Relaxed structures from a DFT study of an adlayer of C6H6 on Si-terminated TiSi(210) (axes b < c < a)

They can include metastable forms and reference structures, such as a clean host or a free molecule. Learned potentials proposed many of the starting structures, and made any amorphous part.

A slab (C6H6Si32Ti32), relaxed in rev-vdW-DF2 with the first 36 atoms held:
76
Lattice="10.9641 0 0 -4.5495 8.8918 0 0 0 27.5" pbc="T T F"
Si -0.157 1.901 6
Si 4.657 3.206 6
Si -2.432 6.347 6
Si 2.382 7.652 6
Ti 2.087 3.151 6.142
Ti 6.984 4.295 6.142
Ti -0.188 7.597 6.142
Ti 4.709 8.741 6.142
Ti 1.447 0.019 6.636
Ti 6.344 1.162 6.636
Ti -0.828 4.465 6.636
Ti 4.069 5.608 6.636
Si 3.774 1.107 6.778
Si 8.588 2.413 6.778
Si 1.499 5.553 6.778
Si 6.313 6.859 6.778
Si 8.401 0.67 8.426
Si 2.251 1.975 8.426
Si 6.126 5.116 8.426
Si -0.024 6.421 8.426
Ti -0.319 1.92 8.568
Ti 4.578 3.064 8.568
Ti -2.594 6.366 8.568
Ti 2.303 7.51 8.568
Ti 7.73 3.234 9.062
Ti 1.663 4.377 9.062
Ti 5.455 7.68 9.062
Ti -0.612 8.823 9.062
Si 6.182 1.181 9.204
Si -0.907 4.322 9.204
Si 3.907 5.627 9.204
Si -3.182 8.768 9.204
Si -0.155 0.744 10.852
Si 3.72 3.885 10.852
Si -2.43 5.19 10.852
Si 1.445 8.331 10.852
Ti 8.232 0.693 11.046
Ti 2.174 1.822 11.038
Ti 5.953 5.146 11.031
Ti -0.102 6.266 11.037
Ti 5.317 2 11.51
Ti -0.752 3.141 11.513
Ti 3.047 6.444 11.509
Ti -3.019 7.587 11.492
Si 7.62 3.14 11.622
Si 1.517 4.343 11.623
Si -0.753 8.791 11.621
Si 5.353 7.574 11.663
Ti 3.579 3.914 13.347
Ti -0.218 0.641 13.352
Ti -2.493 5.083 13.356
Ti 1.315 8.369 13.353
Si 1.302 2.726 13.53
Si 6.166 3.92 13.476
Si -0.963 7.176 13.522
Si 3.901 8.362 13.531
Ti 2.942 0.834 13.758
Ti 7.863 1.904 13.759
Ti 0.653 5.269 13.762
Ti 5.598 6.35 13.885
Si -3.198 7.659 14.141
Si 5.239 1.846 14.194
Si -0.943 3.184 14.197
Si 2.934 6.282 14.17
H 4.912 4.982 16.286
H 7.181 4.014 16.626
C 5.737 5.625 16.608
H 4.513 7.406 16.722
C 7.008 5.071 16.837
C 5.508 6.981 16.875
C -2.931 5.864 17.348
C 6.545 7.776 17.38
H -1.945 5.431 17.523
C -3.166 7.216 17.62
H 6.369 8.834 17.58
H -2.358 7.838 18.012

A slab (C6H6Si32Ti32), relaxed in rev-vdW-DF2 with the first 36 atoms held:
76
Lattice="10.9641 0 0 -4.5495 8.8918 0 0 0 27.5" pbc="T T F"
Si -0.157 1.901 6
Si 4.657 3.206 6
Si -2.432 6.347 6
Si 2.382 7.652 6
Ti 2.087 3.151 6.142
Ti 6.984 4.295 6.142
Ti -0.188 7.597 6.142
Ti 4.709 8.741 6.142
Ti 1.447 0.019 6.636
Ti 6.344 1.162 6.636
Ti -0.828 4.465 6.636
Ti 4.069 5.608 6.636
Si 3.774 1.107 6.778
Si 8.588 2.413 6.778
Si 1.499 5.553 6.778
Si 6.313 6.859 6.778
Si 8.401 0.67 8.426
Si 2.251 1.975 8.426
Si 6.126 5.116 8.426
Si -0.024 6.421 8.426
Ti -0.319 1.92 8.568
Ti 4.578 3.064 8.568
Ti -2.594 6.366 8.568
Ti 2.303 7.51 8.568
Ti 7.73 3.234 9.062
Ti 1.663 4.377 9.062
Ti 5.455 7.68 9.062
Ti -0.612 8.823 9.062
Si 6.182 1.181 9.204
Si -0.907 4.322 9.204
Si 3.907 5.627 9.204
Si -3.182 8.768 9.204
Si -0.155 0.744 10.852
Si 3.72 3.885 10.852
Si -2.43 5.19 10.852
Si 1.445 8.331 10.852
Ti 8.231 0.696 11.037
Ti 2.175 1.817 11.032
Ti 5.954 5.141 11.036
Ti -0.103 6.27 11.048
Ti 5.321 2.003 11.493
Ti -0.748 3.14 11.509
Ti 3.042 6.441 11.515
Ti -3.021 7.59 11.507
Si 7.623 3.138 11.622
Si 1.522 4.342 11.622
Si 5.343 7.582 11.625
Si -0.758 8.802 11.662
Ti -0.218 0.618 13.347
Ti 3.596 3.903 13.354
Ti -2.479 5.066 13.352
Ti 1.323 8.345 13.354
Si 1.306 2.709 13.481
Si 6.187 3.913 13.521
Si -0.969 7.164 13.531
Si 3.903 8.354 13.53
Ti 7.879 1.899 13.757
Ti 0.663 5.264 13.76
Ti 5.585 6.338 13.762
Ti 2.946 0.824 13.887
Si 5.272 1.822 14.141
Si -0.923 3.173 14.194
Si 2.961 6.269 14.199
Si -3.225 7.601 14.167
H 1.445 1.239 16.274
C 2.472 1.404 16.613
H 2.264 3.557 16.678
H -1.597 8.187 16.69
C 3.313 0.311 16.863
C 2.921 2.708 16.88
C 4.597 0.525 17.382
C 4.192 2.913 17.409
H 4.539 3.927 17.614
H 0.707 8.567 17.566
C 5.03 1.82 17.658
H 6.031 1.986 18.061

A slab (C6H6Si32Ti32), relaxed in rev-vdW-DF2 with the first 36 atoms held:
76
Lattice="10.9641 0 0 -4.5495 8.8918 0 0 0 27.5" pbc="T T F"
Si -0.157 1.901 6
Si 4.657 3.206 6
Si -2.432 6.347 6
Si 2.382 7.652 6
Ti 2.087 3.151 6.142
Ti 6.984 4.295 6.142
Ti -0.188 7.597 6.142
Ti 4.709 8.741 6.142
Ti 1.447 0.019 6.636
Ti 6.344 1.162 6.636
Ti -0.828 4.465 6.636
Ti 4.069 5.608 6.636
Si 3.774 1.107 6.778
Si 8.588 2.413 6.778
Si 1.499 5.553 6.778
Si 6.313 6.859 6.778
Si 8.401 0.67 8.426
Si 2.251 1.975 8.426
Si 6.126 5.116 8.426
Si -0.024 6.421 8.426
Ti -0.319 1.92 8.568
Ti 4.578 3.064 8.568
Ti -2.594 6.366 8.568
Ti 2.303 7.51 8.568
Ti 7.73 3.234 9.062
Ti 1.663 4.377 9.062
Ti 5.455 7.68 9.062
Ti -0.612 8.823 9.062
Si 6.182 1.181 9.204
Si -0.907 4.322 9.204
Si 3.907 5.627 9.204
Si -3.182 8.768 9.204
Si -0.155 0.744 10.852
Si 3.72 3.885 10.852
Si -2.43 5.19 10.852
Si 1.445 8.331 10.852
Ti 8.231 0.696 11.045
Ti 2.173 1.823 11.039
Ti 5.952 5.146 11.034
Ti -0.102 6.268 11.036
Ti 5.317 2.002 11.507
Ti -0.751 3.142 11.513
Ti 3.046 6.447 11.495
Ti -3.022 7.587 11.505
Si 7.618 3.141 11.625
Si 1.52 4.344 11.623
Si -0.755 8.793 11.621
Si 5.352 7.575 11.664
Ti -2.486 5.081 13.348
Ti 1.315 8.368 13.347
Ti -0.217 0.642 13.354
Ti 3.583 3.925 13.356
Si 1.306 2.729 13.535
Si 6.172 3.929 13.495
Si -0.964 7.177 13.521
Si 3.9 8.372 13.526
Ti 2.942 0.833 13.761
Ti 7.865 1.91 13.765
Ti 0.653 5.273 13.757
Ti 5.584 6.356 13.89
Si 2.927 6.294 14.145
Si 5.24 1.842 14.18
Si -0.94 3.187 14.197
Si -3.197 7.652 14.165
H 6.808 5.573 16.374
H 5.89 7.877 16.642
C 5.762 5.716 16.661
H 5.351 3.597 16.807
C 5.252 7.01 16.829
C 4.953 4.604 16.945
C 3.939 7.188 17.286
C 3.656 4.786 17.415
H 3.538 8.196 17.406
H 3.03 3.921 17.638
C 3.15 6.08 17.587
H 2.128 6.222 17.945

A slab (C6H6Si32Ti32), relaxed in rev-vdW-DF2 with the first 36 atoms held:
76
Lattice="10.9641 0 0 -4.5495 8.8918 0 0 0 27.5" pbc="T T F"
Si -0.157 1.901 6
Si 4.657 3.206 6
Si -2.432 6.347 6
Si 2.382 7.652 6
Ti 2.087 3.151 6.142
Ti 6.984 4.295 6.142
Ti -0.188 7.597 6.142
Ti 4.709 8.741 6.142
Ti 1.447 0.019 6.636
Ti 6.344 1.162 6.636
Ti -0.828 4.465 6.636
Ti 4.069 5.608 6.636
Si 3.774 1.107 6.778
Si 8.588 2.413 6.778
Si 1.499 5.553 6.778
Si 6.313 6.859 6.778
Si 8.401 0.67 8.426
Si 2.251 1.975 8.426
Si 6.126 5.116 8.426
Si -0.024 6.421 8.426
Ti -0.319 1.92 8.568
Ti 4.578 3.064 8.568
Ti -2.594 6.366 8.568
Ti 2.303 7.51 8.568
Ti 7.73 3.234 9.062
Ti 1.663 4.377 9.062
Ti 5.455 7.68 9.062
Ti -0.612 8.823 9.062
Si 6.182 1.181 9.204
Si -0.907 4.322 9.204
Si 3.907 5.627 9.204
Si -3.182 8.768 9.204
Si -0.155 0.744 10.852
Si 3.72 3.885 10.852
Si -2.43 5.19 10.852
Si 1.445 8.331 10.852
Ti 8.23 0.695 11.035
Ti 2.173 1.822 11.046
Ti 5.956 5.141 11.038
Ti -0.1 6.263 11.035
Ti 5.317 1.996 11.514
Ti -0.745 3.142 11.494
Ti 3.045 6.446 11.506
Ti -3.021 7.585 11.506
Si 7.62 3.137 11.624
Si 5.348 7.582 11.622
Si -0.753 8.786 11.624
Si 1.517 4.354 11.662
Ti -0.204 0.62 13.347
Ti 1.322 8.355 13.348
Ti 3.599 3.901 13.354
Ti -2.482 5.06 13.355
Si 1.314 2.713 13.527
Si 6.183 3.91 13.534
Si -0.96 7.155 13.496
Si 3.913 8.359 13.519
Ti 2.944 0.816 13.765
Ti 7.863 1.891 13.757
Ti 5.603 6.346 13.761
Ti 0.666 5.256 13.891
Si -0.943 3.141 14.143
Si 5.239 1.825 14.197
Si 2.99 6.274 14.166
Si -3.2 7.622 14.181
H 0.688 6.733 16.375
H 2.088 4.686 16.635
C 0.224 5.785 16.662
C 1.014 4.639 16.824
H -1.763 6.628 16.822
C -1.149 5.735 16.955
C 0.43 3.449 17.28
H 1.043 2.553 17.394
C -1.719 4.556 17.425
C -0.928 3.412 17.587
H 8.178 4.519 17.653
H 9.585 2.484 17.944

A slab (C6H6Si32Ti32), relaxed in rev-vdW-DF2 with the first 36 atoms held:
76
Lattice="10.9641 0 0 -4.5495 8.8918 0 0 0 27.5" pbc="T T F"
Si -0.157 1.901 6
Si 4.657 3.206 6
Si -2.432 6.347 6
Si 2.382 7.652 6
Ti 2.087 3.151 6.142
Ti 6.984 4.295 6.142
Ti -0.188 7.597 6.142
Ti 4.709 8.741 6.142
Ti 1.447 0.019 6.636
Ti 6.344 1.162 6.636
Ti -0.828 4.465 6.636
Ti 4.069 5.608 6.636
Si 3.774 1.107 6.778
Si 8.588 2.413 6.778
Si 1.499 5.553 6.778
Si 6.313 6.859 6.778
Si 8.401 0.67 8.426
Si 2.251 1.975 8.426
Si 6.126 5.116 8.426
Si -0.024 6.421 8.426
Ti -0.319 1.92 8.568
Ti 4.578 3.064 8.568
Ti -2.594 6.366 8.568
Ti 2.303 7.51 8.568
Ti 7.73 3.234 9.062
Ti 1.663 4.377 9.062
Ti 5.455 7.68 9.062
Ti -0.612 8.823 9.062
Si 6.182 1.181 9.204
Si -0.907 4.322 9.204
Si 3.907 5.627 9.204
Si -3.182 8.768 9.204
Si -0.155 0.744 10.852
Si 3.72 3.885 10.852
Si -2.43 5.19 10.852
Si 1.445 8.331 10.852
Ti 8.231 0.695 11.038
Ti 2.175 1.817 11.035
Ti 5.955 5.141 11.035
Ti -0.102 6.269 11.046
Ti 5.32 2 11.506
Ti -0.747 3.139 11.505
Ti 3.043 6.442 11.514
Ti -3.019 7.588 11.494
Si 7.623 3.136 11.623
Si 1.522 4.34 11.624
Si 5.345 7.583 11.625
Si -0.758 8.8 11.663
Ti 3.597 3.909 13.348
Ti -2.479 5.067 13.347
Ti -0.207 0.615 13.355
Ti 1.324 8.347 13.354
Si 1.315 2.709 13.496
Si 6.188 3.913 13.52
Si -0.961 7.159 13.528
Si 3.908 8.356 13.534
Ti 7.878 1.9 13.761
Ti 0.669 5.263 13.765
Ti 5.588 6.337 13.757
Ti 2.941 0.811 13.892
Si -3.219 7.588 14.144
Si 5.265 1.828 14.166
Si -0.926 3.177 14.18
Si 2.965 6.271 14.197
H 3.005 2.279 16.376
H 4.345 0.192 16.643
C 2.513 1.345 16.663
C 3.269 0.177 16.83
H 0.55 2.243 16.811
C 1.138 1.334 16.948
C -1.9 7.897 17.287
C 0.532 0.172 17.417
H -1.313 6.984 17.405
H 10.428 0.166 17.641
C -3.259 7.899 17.588
H 7.226 6.986 17.945

A slab (C12H12Si32Ti32), relaxed in rev-vdW-DF2 with the first 36 atoms held:
88
Lattice="10.9641 0 0 -4.5495 8.8918 0 0 0 27.5" pbc="T T F"
Si -0.157 1.901 6
Si 4.657 3.206 6
Si -2.432 6.347 6
Si 2.382 7.652 6
Ti 2.087 3.151 6.142
Ti 6.984 4.295 6.142
Ti -0.188 7.597 6.142
Ti 4.709 8.741 6.142
Ti 1.447 0.019 6.636
Ti 6.344 1.162 6.636
Ti -0.828 4.465 6.636
Ti 4.069 5.608 6.636
Si 3.774 1.107 6.778
Si 8.588 2.413 6.778
Si 1.499 5.553 6.778
Si 6.313 6.859 6.778
Si 8.401 0.67 8.426
Si 2.251 1.975 8.426
Si 6.126 5.116 8.426
Si -0.024 6.421 8.426
Ti -0.319 1.92 8.568
Ti 4.578 3.064 8.568
Ti -2.594 6.366 8.568
Ti 2.303 7.51 8.568
Ti 7.73 3.234 9.062
Ti 1.663 4.377 9.062
Ti 5.455 7.68 9.062
Ti -0.612 8.823 9.062
Si 6.182 1.181 9.204
Si -0.907 4.322 9.204
Si 3.907 5.627 9.204
Si -3.182 8.768 9.204
Si -0.155 0.744 10.852
Si 3.72 3.885 10.852
Si -2.43 5.19 10.852
Si 1.445 8.331 10.852
Ti 8.23 0.697 11.032
Ti 2.174 1.82 11.03
Ti 5.958 5.137 11.042
Ti -0.104 6.273 11.045
Ti 5.326 2.003 11.5
Ti -0.741 3.139 11.498
Ti 3.042 6.446 11.516
Ti -3.022 7.589 11.509
Si 1.523 4.348 11.617
Si 5.344 7.583 11.621
Si 7.633 3.127 11.655
Si -0.76 8.803 11.655
Ti -0.221 0.628 13.347
Ti 3.596 3.92 13.349
Ti 1.312 8.352 13.349
Ti -2.479 5.076 13.35
Si 1.315 2.718 13.475
Si 6.187 3.917 13.523
Si -0.969 7.169 13.533
Si 3.895 8.364 13.493
Ti 0.669 5.274 13.755
Ti 5.582 6.342 13.755
Ti 2.938 0.827 13.874
Ti 7.885 1.906 13.869
Si 5.241 1.837 14.138
Si -0.904 3.199 14.16
Si 2.963 6.287 14.207
Si -3.23 7.598 14.167
H 1.625 1.064 15.999
H 7.104 0.659 16.227
C 2.557 1.229 16.56
C 7.948 1.229 16.626
H 6.896 3.118 16.56
H 2.326 3.378 16.587
H -1.528 8.014 16.69
C 7.824 2.608 16.833
H 4.669 8.384 16.829
C 2.924 2.53 16.93
C 3.323 0.133 16.974
C 9.125 0.566 17.005
C 8.874 3.321 17.426
C 10.155 1.275 17.616
H -2.181 4.4 17.572
C 4.048 2.731 17.728
C 4.459 0.341 17.762
C -0.934 2.654 17.822
H 0.1 0.759 17.929
H 4.337 3.743 18.018
C 4.811 1.635 18.143
H 0.515 8.383 18.082
H -0.117 3.208 18.29
H 5.695 1.795 18.763

A slab (C12H12Si32Ti32), relaxed in rev-vdW-DF2 with the first 36 atoms held:
88
Lattice="10.9641 0 0 -4.5495 8.8918 0 0 0 27.5" pbc="T T F"
Si -0.157 1.901 6
Si 4.657 3.206 6
Si -2.432 6.347 6
Si 2.382 7.652 6
Ti 2.087 3.151 6.142
Ti 6.984 4.295 6.142
Ti -0.188 7.597 6.142
Ti 4.709 8.741 6.142
Ti 1.447 0.019 6.636
Ti 6.344 1.162 6.636
Ti -0.828 4.465 6.636
Ti 4.069 5.608 6.636
Si 3.774 1.107 6.778
Si 8.588 2.413 6.778
Si 1.499 5.553 6.778
Si 6.313 6.859 6.778
Si 8.401 0.67 8.426
Si 2.251 1.975 8.426
Si 6.126 5.116 8.426
Si -0.024 6.421 8.426
Ti -0.319 1.92 8.568
Ti 4.578 3.064 8.568
Ti -2.594 6.366 8.568
Ti 2.303 7.51 8.568
Ti 7.73 3.234 9.062
Ti 1.663 4.377 9.062
Ti 5.455 7.68 9.062
Ti -0.612 8.823 9.062
Si 6.182 1.181 9.204
Si -0.907 4.322 9.204
Si 3.907 5.627 9.204
Si -3.182 8.768 9.204
Si -0.155 0.744 10.852
Si 3.72 3.885 10.852
Si -2.43 5.19 10.852
Si 1.445 8.331 10.852
Ti 8.229 0.697 11.029
Ti 2.171 1.825 11.043
Ti 5.959 5.136 11.044
Ti -0.101 6.267 11.033
Ti 5.32 1.998 11.51
Ti -0.741 3.145 11.498
Ti 3.047 6.453 11.498
Ti -3.022 7.585 11.516
Si 5.352 7.583 11.617
Si -0.755 8.788 11.621
Si 7.627 3.126 11.657
Si 1.518 4.361 11.653
Ti -0.202 0.626 13.35
Ti -2.492 5.073 13.349
Ti 1.312 8.352 13.344
Ti 3.597 3.917 13.351
Si 1.315 2.724 13.516
Si 6.178 3.914 13.532
Si -0.965 7.156 13.502
Si 3.906 8.37 13.475
Ti 2.929 0.817 13.758
Ti 5.602 6.35 13.754
Ti 7.868 1.899 13.872
Ti 0.682 5.276 13.874
Si -0.929 3.177 14.136
Si 5.202 1.833 14.166
Si 2.999 6.293 14.155
Si -3.202 7.621 14.208
H 7.23 0.719 16.02
H -0.642 5.378 16.211
H 1.051 3.578 16.515
C 7.927 1.365 16.575
C 0.346 5.619 16.624
H 4.942 8.766 16.625
H 6.538 3.017 16.676
C 1.288 4.6 16.815
H -0.103 7.719 16.877
C 9.182 0.87 16.953
C 7.522 2.645 16.968
C 0.632 6.928 17.04
C 2.516 4.891 17.421
H 3.258 4.099 17.551
C 10.023 1.651 17.743
C 8.377 3.431 17.748
C 1.844 7.205 17.667
C 2.788 6.187 17.85
H 0.037 1.269 18.042
H 2.065 8.218 18.008
C -1.348 2.929 18.142
H 8.071 4.434 18.052
H 3.743 6.415 18.329
H -0.686 3.541 18.756

A slab (C12H12Si32Ti32), relaxed in rev-vdW-DF2 with the first 36 atoms held:
88
Lattice="10.9641 0 0 -4.5495 8.8918 0 0 0 27.5" pbc="T T F"
Si -0.157 1.901 6
Si 4.657 3.206 6
Si -2.432 6.347 6
Si 2.382 7.652 6
Ti 2.087 3.151 6.142
Ti 6.984 4.295 6.142
Ti -0.188 7.597 6.142
Ti 4.709 8.741 6.142
Ti 1.447 0.019 6.636
Ti 6.344 1.162 6.636
Ti -0.828 4.465 6.636
Ti 4.069 5.608 6.636
Si 3.774 1.107 6.778
Si 8.588 2.413 6.778
Si 1.499 5.553 6.778
Si 6.313 6.859 6.778
Si 8.401 0.67 8.426
Si 2.251 1.975 8.426
Si 6.126 5.116 8.426
Si -0.024 6.421 8.426
Ti -0.319 1.92 8.568
Ti 4.578 3.064 8.568
Ti -2.594 6.366 8.568
Ti 2.303 7.51 8.568
Ti 7.73 3.234 9.062
Ti 1.663 4.377 9.062
Ti 5.455 7.68 9.062
Ti -0.612 8.823 9.062
Si 6.182 1.181 9.204
Si -0.907 4.322 9.204
Si 3.907 5.627 9.204
Si -3.182 8.768 9.204
Si -0.155 0.744 10.852
Si 3.72 3.885 10.852
Si -2.43 5.19 10.852
Si 1.445 8.331 10.852
Ti 8.234 0.69 11.044
Ti 2.174 1.821 11.032
Ti 5.955 5.143 11.029
Ti -0.104 6.272 11.044
Ti 5.322 2.006 11.499
Ti -0.748 3.139 11.514
Ti 3.046 6.444 11.511
Ti -3.015 7.591 11.498
Si 7.626 3.137 11.617
Si 1.519 4.343 11.62
Si 5.352 7.571 11.657
Si -0.756 8.807 11.654
Ti -0.219 0.628 13.347
Ti 3.586 3.905 13.346
Ti -2.478 5.073 13.35
Ti 1.323 8.363 13.351
Si 1.306 2.712 13.494
Si 6.18 3.922 13.472
Si -0.96 7.172 13.523
Si 3.904 8.358 13.533
Ti 7.875 1.903 13.754
Ti 0.653 5.264 13.756
Ti 2.952 0.834 13.873
Ti 5.595 6.344 13.873
Si -3.204 7.625 14.135
Si 5.271 1.847 14.159
Si -0.928 3.175 14.206
Si 2.928 6.278 14.169
H 4.979 5.173 16.008
H 1.54 0.864 16.208
C 2.486 1.237 16.616
H 7.245 4.312 16.567
C 5.687 5.81 16.56
H -1.108 8.189 16.573
H 4.308 7.468 16.703
C 3.546 0.35 16.844
H 1.777 3.271 16.795
C 6.945 5.304 16.913
C 2.604 2.585 16.987
C 5.294 7.087 16.977
C 4.721 0.812 17.45
H 5.554 0.125 17.612
C 3.765 3.033 17.61
C 7.802 6.071 17.699
C 4.825 2.146 17.837
C 6.164 7.858 17.755
H 3.854 4.076 17.918
H -2.18 5.681 17.976
C -3.556 7.345 18.121
H 5.867 8.857 18.079
H 5.739 2.506 18.315
H -2.883 7.947 18.733

A slab (C12H12Si32Ti32), relaxed in rev-vdW-DF2 with the first 36 atoms held:
88
Lattice="10.9641 0 0 -4.5495 8.8918 0 0 0 27.5" pbc="T T F"
Si -0.157 1.901 6
Si 4.657 3.206 6
Si -2.432 6.347 6
Si 2.382 7.652 6
Ti 2.087 3.151 6.142
Ti 6.984 4.295 6.142
Ti -0.188 7.597 6.142
Ti 4.709 8.741 6.142
Ti 1.447 0.019 6.636
Ti 6.344 1.162 6.636
Ti -0.828 4.465 6.636
Ti 4.069 5.608 6.636
Si 3.774 1.107 6.778
Si 8.588 2.413 6.778
Si 1.499 5.553 6.778
Si 6.313 6.859 6.778
Si 8.401 0.67 8.426
Si 2.251 1.975 8.426
Si 6.126 5.116 8.426
Si -0.024 6.421 8.426
Ti -0.319 1.92 8.568
Ti 4.578 3.064 8.568
Ti -2.594 6.366 8.568
Ti 2.303 7.51 8.568
Ti 7.73 3.234 9.062
Ti 1.663 4.377 9.062
Ti 5.455 7.68 9.062
Ti -0.612 8.823 9.062
Si 6.182 1.181 9.204
Si -0.907 4.322 9.204
Si 3.907 5.627 9.204
Si -3.182 8.768 9.204
Si -0.155 0.744 10.852
Si 3.72 3.885 10.852
Si -2.43 5.19 10.852
Si 1.445 8.331 10.852
Ti 8.234 0.693 11.042
Ti 2.173 1.821 11.037
Ti 5.955 5.143 11.03
Ti -0.104 6.271 11.043
Ti 5.321 2.005 11.498
Ti -0.747 3.14 11.514
Ti 3.046 6.445 11.497
Ti -3.018 7.589 11.503
Si 7.624 3.139 11.62
Si 1.521 4.343 11.623
Si 5.353 7.573 11.658
Si -0.759 8.804 11.653
Ti 3.592 3.922 13.346
Ti -2.476 5.075 13.347
Ti 1.322 8.356 13.345
Ti -0.212 0.632 13.352
Si 1.317 2.717 13.515
Si 6.184 3.932 13.491
Si -0.961 7.172 13.527
Si 3.902 8.368 13.524
Ti 7.88 1.91 13.758
Ti 0.656 5.268 13.756
Ti 2.951 0.827 13.87
Ti 5.577 6.349 13.874
Si 5.28 1.841 14.141
Si 2.925 6.285 14.144
Si -0.927 3.182 14.201
Si -3.207 7.621 14.153
H 3.364 2.016 16.141
H 6.731 5.503 16.341
H 5.701 7.766 16.434
H -0.001 8.764 16.582
C 2.847 1.201 16.665
C 5.693 5.618 16.668
C 5.119 6.893 16.734
C 3.523 0.007 16.935
H 1.008 2.319 16.885
H 5.397 3.502 17.017
C 1.535 1.391 17.12
C 4.954 4.498 17.082
C 3.817 7.052 17.232
H 3.368 8.047 17.266
C 3.671 4.664 17.597
C 3.104 5.943 17.675
C -1.666 7.89 17.662
C 0.915 0.397 17.872
H 3.105 3.797 17.942
H -1.15 6.948 17.86
H 2.094 6.067 18.072
C -2.96 8.092 18.138
H -0.101 0.546 18.243
H -3.458 7.308 18.713

A slab (C18H18Si32Ti32), relaxed in rev-vdW-DF2 with the first 36 atoms held:
100
Lattice="10.9641 0 0 -4.5495 8.8918 0 0 0 27.5" pbc="T T F"
Si -0.157 1.901 6
Si 4.657 3.206 6
Si -2.432 6.347 6
Si 2.382 7.652 6
Ti 2.087 3.151 6.142
Ti 6.984 4.295 6.142
Ti -0.188 7.597 6.142
Ti 4.709 8.741 6.142
Ti 1.447 0.019 6.636
Ti 6.344 1.162 6.636
Ti -0.828 4.465 6.636
Ti 4.069 5.608 6.636
Si 3.774 1.107 6.778
Si 8.588 2.413 6.778
Si 1.499 5.553 6.778
Si 6.313 6.859 6.778
Si 8.401 0.67 8.426
Si 2.251 1.975 8.426
Si 6.126 5.116 8.426
Si -0.024 6.421 8.426
Ti -0.319 1.92 8.568
Ti 4.578 3.064 8.568
Ti -2.594 6.366 8.568
Ti 2.303 7.51 8.568
Ti 7.73 3.234 9.062
Ti 1.663 4.377 9.062
Ti 5.455 7.68 9.062
Ti -0.612 8.823 9.062
Si 6.182 1.181 9.204
Si -0.907 4.322 9.204
Si 3.907 5.627 9.204
Si -3.182 8.768 9.204
Si -0.155 0.744 10.852
Si 3.72 3.885 10.852
Si -2.43 5.19 10.852
Si 1.445 8.331 10.852
Ti 8.23 0.696 11.035
Ti 2.172 1.822 11.034
Ti 5.957 5.138 11.044
Ti -0.103 6.272 11.04
Ti 5.326 2.005 11.504
Ti -0.74 3.139 11.501
Ti 3.043 6.448 11.509
Ti -3.021 7.59 11.5
Si 1.523 4.346 11.619
Si 5.346 7.581 11.633
Si -0.759 8.804 11.647
Si 7.633 3.127 11.658
Ti -0.218 0.634 13.349
Ti 3.594 3.922 13.347
Ti -2.482 5.079 13.349
Ti 1.31 8.36 13.348
Si 1.323 2.717 13.509
Si 6.184 3.925 13.517
Si -0.966 7.167 13.518
Si 3.894 8.371 13.498
Ti 0.666 5.273 13.754
Ti 5.58 6.347 13.792
Ti 2.947 0.82 13.86
Ti 7.886 1.912 13.88
Si -3.223 7.607 14.136
Si 5.24 1.847 14.151
Si -0.905 3.209 14.156
Si 2.944 6.292 14.176
H 5.68 5.358 16.04
H 1.815 0.815 16.07
H 7.232 0.799 16.163
H -1.319 7.717 16.55
C 8.028 1.42 16.596
H 4.92 8.699 16.633
C 2.744 0.928 16.653
H 6.784 3.184 16.723
C 9.273 0.848 16.897
C 7.765 2.753 16.937
H 2.501 3.059 16.902
C 5.557 5.944 16.968
H -3.338 6.538 17.04
C -1.034 8.692 16.952
H 3.447 5.521 17.115
C 3.104 2.184 17.157
C -0.721 1.606 17.551
C 8.747 3.512 17.581
C 4.309 5.992 17.594
C 6.662 6.565 17.553
H 0.241 1.159 17.802
C 0.103 8.819 17.755
C -0.983 2.938 17.885
H 8.542 4.548 17.852
C 4.229 2.305 17.973
H 0.718 7.944 17.973
C 5.001 1.176 18.268
H 4.515 3.281 18.369
H -0.218 3.53 18.392
C 4.171 6.658 18.813
C 6.523 7.229 18.772
H 5.89 1.278 18.894
H -3.579 7.723 19.226
H 3.196 6.702 19.303
C 5.277 7.274 19.402
H 5.165 7.803 20.35
